Relaxed structures: Fm-3m BaTe(100) on Fm-3m TbN(100)

1 cell of BaTe(100) on 2 of TbN(100), with [01-1] along [001]; the film is strained by −1.0% and −1.0% in the plane and +0.5% along its normal. The learned potential PET-MAD placed the film on the substrate, for up to three pairs of terminations. DFT then relaxed up to 6 Å on each side of the interface, with the rest of the substrate held and the rest of the film rigid, and the same atoms of each slab alone.

The interface (6 Ba, 18 N, 18 Tb and 6 Te atoms), relaxed in r2SCAN+rVV10:
48
Lattice="3.4758 3.4758 0 -3.4758 3.4758 0 0 0 53.76" pbc="T T F"
N 1.733 1.734 6.743
Tb 0 3.474 6.71
N 1.733 5.21 6.743
Tb 0 6.95 6.71
Tb -1.734 1.739 9.082
N -0.005 3.474 9.066
N 3.47 3.474 9.066
Tb -1.734 5.214 9.082
Tb 0 0 11.526
N -1.738 1.738 11.526
N 1.738 1.738 11.526
Tb 0 3.476 11.526
N 0 0 13.983
Tb -1.738 1.738 13.983
Tb 1.738 1.738 13.983
N 0 3.476 13.983
Tb 0 0 16.441
N -1.738 1.738 16.441
N 1.738 1.738 16.441
Tb 0 3.476 16.441
N 0 0 18.899
Tb -1.738 1.738 18.899
Tb 1.738 1.738 18.899
N 0 3.476 18.899
Tb 0 0 21.357
N -1.738 1.738 21.357
N 1.738 1.738 21.357
Tb 0 3.476 21.357
N -0.008 0.008 23.834
Tb -1.73 1.73 23.812
N 0.015 3.46 23.848
Tb -1.73 5.206 23.822
N 1.68 5.268 26.073
Tb -3.466 3.466 26.243
Tb 0.015 3.461 26.202
N -1.709 5.184 26.277
Te -1.212 1.218 29.476
Ba -1.291 4.772 29.545
Ba -1.2 1.205 33.033
Te -1.2 4.68 33.024
Te -1.191 1.195 36.544
Ba -1.191 4.671 36.544
Ba -1.191 1.195 40.072
Te -1.191 4.671 40.072
Te -1.187 1.2 43.578
Ba -1.188 4.674 43.6
Ba -1.189 1.198 47.008
Te -1.187 4.676 47.089

The strained slab of Fm-3m BaTe(100) alone (6 Ba and 6 Te atoms), relaxed in r2SCAN+rVV10:
12
Lattice="3.4758 3.4758 0 -3.4758 3.4758 0 0 0 30.72" pbc="T T F"
Te -1.167 1.177 6.58
Ba -1.169 4.65 6.661
Ba -1.171 1.173 10.067
Te -1.169 4.651 10.089
Te -1.171 1.172 13.596
Ba -1.171 4.647 13.596
Ba -1.171 1.172 17.123
Te -1.171 4.647 17.123
Te -1.167 1.176 20.63
Ba -1.168 4.651 20.652
Ba -1.168 1.174 24.059
Te -1.167 4.652 24.14
